Relaxed structures: Pnma Tl2BeF4(001) on Pnma Bi2S3(100)

2 cells of Tl2BeF4(001) on 2 of Bi2S3(100), with [100] along [010]; the film is strained by +4.9% and −3.1% in the plane and −1.0% along its normal. The learned potential PET-MAD placed the film on the substrate, for up to three pairs of terminations. DFT then relaxed up to 6 Å on each side of the interface, with the rest of the substrate held and the rest of the film rigid, and the same atoms of each slab alone.

The interface (16 Be, 32 Bi, 64 F, 48 S and 32 Tl atoms), relaxed in r2SCAN+rVV10:
192
Lattice="7.9724 0 0 0 11.1017 0 0 0 57.6" pbc="T T F"
S 0.989 2.112 7.258
S 4.975 2.112 7.258
Bi 2.981 0.486 8.016
Bi 6.967 0.486 8.016
S 2.98 5.05 8.215
S 6.966 5.05 8.215
S 0.99 9.658 9.236
S 4.976 9.658 9.236
Bi 0.987 3.841 9.429
Bi 4.973 3.841 9.429
Bi 2.984 7.551 10.004
Bi 6.97 7.551 10.004
S 2.982 1.465 10.36
S 6.968 1.465 10.36
S 0.989 6.193 11.185
S 4.975 6.193 11.185
Bi 0.99 10.809 11.59
Bi 4.976 10.809 11.59
S 2.984 9.006 12.235
S 6.97 9.006 12.235
S 0.997 3.408 13.049
S 4.983 3.408 13.049
Bi 2.99 5.189 13.662
Bi 6.976 5.189 13.662
S 2.99 0.631 14.099
S 6.976 0.631 14.099
S 0.997 6.979 14.931
S 4.983 6.979 14.931
Bi 0.997 1.936 15.322
Bi 4.983 1.936 15.322
Bi 2.99 9.166 15.653
Bi 6.976 9.166 15.653
S 2.99 4.123 16.044
S 6.976 4.123 16.044
S 0.997 10.471 16.876
S 4.983 10.471 16.876
Bi 0.997 5.913 17.313
Bi 4.983 5.913 17.313
S 2.99 7.694 17.926
S 6.976 7.694 17.926
S 0.997 2.143 18.739
S 4.983 2.143 18.739
Bi 2.99 0.362 19.352
Bi 6.976 0.362 19.352
S 2.99 4.92 19.789
S 6.976 4.92 19.789
S 0.997 9.674 20.62
S 4.983 9.674 20.62
Bi 0.997 3.615 21.012
Bi 4.983 3.615 21.012
Bi 2.99 7.487 21.343
Bi 6.976 7.487 21.343
S 2.99 1.428 21.734
S 6.976 1.428 21.734
S 0.997 6.182 22.566
S 4.983 6.182 22.566
Bi 0.997 10.739 23.002
Bi 4.983 10.739 23.002
S 2.99 8.958 23.616
S 6.976 8.958 23.616
S 0.987 3.49 24.438
S 4.959 3.497 24.429
Bi 2.963 5.305 25.118
Bi 6.97 5.324 25.069
S 2.965 0.647 25.48
S 6.971 0.665 25.471
S 4.982 7.04 26.32
S 0.967 7.021 26.361
Bi 0.996 2.014 26.627
Bi 4.967 2.032 26.623
Bi 2.979 9.343 27.224
Bi 6.958 9.376 27.205
S 6.948 4.147 27.414
S 2.978 4.117 27.467
S 4.955 10.612 28.436
S 0.992 10.606 28.452
Bi 5.068 5.929 28.65
Bi 0.942 6.018 28.77
S 6.931 7.73 29.347
S 2.995 7.649 29.361
F 6.715 4.9 30.575
Tl 0.717 2.519 30.684
Tl 1.03 8.889 31.436
F 0.778 6.145 31.479
Tl 3.998 0.043 31.656
F 6.299 1.512 31.803
F 6.44 10.08 31.84
Be 7.472 5.325 31.856
F 0.582 0.453 32.149
F 2.775 2.809 32.166
Tl 3.926 5.626 32.162
Be 7.031 0.287 32.395
F 0.024 4.03 32.548
F 3.626 8.465 32.54
F 6.531 6.059 32.853
Be 2.94 2.718 33.704
F 6.791 0.237 33.937
Be 3.106 8.275 33.979
Tl 6.339 8.479 34.032
F 3.809 1.47 34.051
F 1.561 8.286 34.085
Tl 6.299 2.848 34.168
F 3.676 4.02 34.204
F 1.602 2.654 34.485
F 3.62 6.871 34.451
Tl 1.117 5.459 34.798
F 3.724 9.359 34.88
Tl 1.311 0.027 34.952
Tl 5.202 0.052 36.238
Tl 5.173 5.601 36.25
F 7.603 1.541 36.642
F 7.615 4.058 36.649
F 7.603 7.092 36.642
F 7.615 9.609 36.649
Tl 2.389 2.791 37.194
F 5.469 2.756 37.201
Tl 2.389 8.341 37.194
F 5.469 8.307 37.201
Be 7.012 2.797 37.314
Be 7.012 8.348 37.314
F 2.732 5.547 37.446
F 2.732 11.098 37.446
F 7.469 2.815 38.812
F 7.469 8.366 38.812
Be 3.18 0.019 38.945
Be 3.18 5.57 38.945
Tl 7.795 0.026 39.07
F 4.723 0.057 39.061
F 4.723 5.607 39.061
Tl 7.795 5.577 39.07
F 2.583 1.276 39.611
F 2.573 4.311 39.612
F 2.583 6.827 39.611
F 2.573 9.862 39.612
Tl 4.988 2.801 40.029
Tl 4.988 8.352 40.029
Tl 0.999 2.8 41.274
Tl 0.999 8.35 41.274
F 6.566 1.278 41.696
F 6.56 4.31 41.694
F 6.566 6.829 41.696
F 6.56 9.861 41.694
Tl 3.807 0.028 42.232
F 0.736 0.055 42.245
F 0.736 5.606 42.245
Tl 3.807 5.579 42.232
Be 7.165 0.021 42.358
Be 7.165 5.572 42.358
F 3.475 2.822 42.492
F 3.475 8.373 42.492
F 6.718 5.544 43.858
F 6.718 11.095 43.858
Be 3.025 2.795 43.991
Be 3.025 8.346 43.991
F 1.481 2.757 44.103
Tl 6.374 2.788 44.11
F 1.481 8.307 44.103
Tl 6.374 8.339 44.11
F 3.62 1.536 44.655
F 3.629 4.054 44.658
F 3.62 7.087 44.655
F 3.629 9.605 44.658
Tl 1.22 0.021 45.074
Tl 1.22 5.572 45.074
Tl 5.288 0.019 46.402
Tl 5.288 5.57 46.402
F 7.65 1.538 47.042
F 7.648 4.059 47.045
F 7.65 7.089 47.042
F 7.648 9.61 47.045
Tl 2.302 2.796 47.232
Tl 2.302 8.347 47.232
F 2.854 0.021 47.412
F 5.441 2.796 47.435
F 2.854 5.572 47.412
F 5.441 8.347 47.435
Be 6.981 2.798 47.67
Be 6.981 8.349 47.67
Be 3.213 0.02 48.941
Be 3.213 5.571 48.941
F 4.751 0.012 49.146
F 4.751 5.563 49.146
F 7.258 2.8 49.192
F 7.258 8.351 49.192
Tl 0.005 0.024 49.351
Tl 0.005 5.575 49.351
F 2.585 1.301 49.53
F 2.578 4.294 49.529
F 2.585 6.852 49.53
F 2.578 9.845 49.529
Tl 4.708 2.803 50.163
Tl 4.708 8.354 50.163

The strained slab of Pnma Tl2BeF4(001) alone (16 Be, 64 F and 32 Tl atoms), relaxed in r2SCAN+rVV10:
112
Lattice="7.9724 0 0 0 11.1017 0 0 0 33.6" pbc="T T F"
Tl 0.675 2.806 7.319
Tl 0.678 8.356 7.317
F 6.535 1.306 7.942
F 6.524 4.298 7.943
F 6.537 6.856 7.944
F 6.528 9.849 7.942
Tl 3.954 0.023 8.132
Tl 3.954 5.572 8.133
F 0.729 0.019 8.32
F 3.221 2.797 8.25
F 0.729 5.564 8.32
F 3.227 8.348 8.251
Be 7.167 0.025 8.522
Be 7.167 5.574 8.523
Be 2.947 2.798 9.771
Be 2.948 8.349 9.77
F 1.407 2.797 10.012
F 1.407 8.347 10.008
F 6.803 0.025 10.055
F 6.804 5.576 10.056
Tl 6.249 2.8 10.223
Tl 6.249 8.351 10.222
F 3.622 1.539 10.401
F 3.619 4.061 10.396
F 3.622 7.089 10.4
F 3.617 9.611 10.398
Tl 1.262 0.023 11.085
Tl 1.262 5.572 11.085
Tl 5.171 0.025 12.345
Tl 5.171 5.576 12.345
F 7.555 1.54 12.808
F 7.566 4.057 12.815
F 7.555 7.09 12.808
F 7.566 9.607 12.815
Tl 2.341 2.789 13.359
F 5.42 2.754 13.367
Tl 2.341 8.34 13.359
F 5.42 8.305 13.367
Be 6.964 2.795 13.48
Be 6.964 8.346 13.48
F 2.684 5.545 13.612
F 2.684 11.096 13.612
F 7.421 2.813 14.977
F 7.421 8.364 14.977
Be 3.132 0.017 15.111
Be 3.132 5.568 15.111
Tl 7.746 0.024 15.235
F 4.675 0.055 15.227
F 4.675 5.606 15.227
Tl 7.746 5.575 15.235
F 2.535 1.274 15.777
F 2.525 4.309 15.778
F 2.535 6.825 15.777
F 2.525 9.86 15.778
Tl 4.94 2.799 16.195
Tl 4.94 8.35 16.195
Tl 0.951 2.798 17.439
Tl 0.951 8.349 17.439
F 6.517 1.277 17.862
F 6.512 4.309 17.859
F 6.517 6.828 17.862
F 6.512 9.859 17.859
Tl 3.759 0.026 18.398
F 0.688 0.054 18.411
F 0.688 5.605 18.411
Tl 3.759 5.577 18.398
Be 7.116 0.019 18.524
Be 7.116 5.57 18.524
F 3.427 2.82 18.658
F 3.427 8.371 18.658
F 6.67 5.542 20.023
F 6.67 11.093 20.023
Be 2.976 2.793 20.157
Be 2.976 8.344 20.157
F 1.433 2.755 20.268
Tl 6.326 2.786 20.275
F 1.433 8.306 20.268
Tl 6.326 8.337 20.275
F 3.571 1.534 20.82
F 3.581 4.053 20.823
F 3.571 7.085 20.82
F 3.581 9.603 20.823
Tl 1.172 0.019 21.239
Tl 1.172 5.57 21.239
Tl 5.239 0.017 22.568
Tl 5.239 5.568 22.568
F 7.602 1.536 23.207
F 7.6 4.057 23.211
F 7.602 7.087 23.207
F 7.6 9.608 23.211
Tl 2.254 2.795 23.397
Tl 2.254 8.345 23.397
F 2.805 0.02 23.578
F 5.393 2.794 23.601
F 2.805 5.571 23.578
F 5.393 8.345 23.601
Be 6.932 2.796 23.836
Be 6.932 8.347 23.836
Be 3.165 0.018 25.107
Be 3.165 5.569 25.107
F 4.703 0.01 25.311
F 4.703 5.561 25.311
F 7.21 2.798 25.358
F 7.21 8.349 25.358
Tl 7.929 0.022 25.516
Tl 7.929 5.573 25.516
F 2.537 1.299 25.696
F 2.529 4.292 25.695
F 2.537 6.85 25.696
F 2.529 9.843 25.695
Tl 4.66 2.801 26.329
Tl 4.66 8.352 26.329
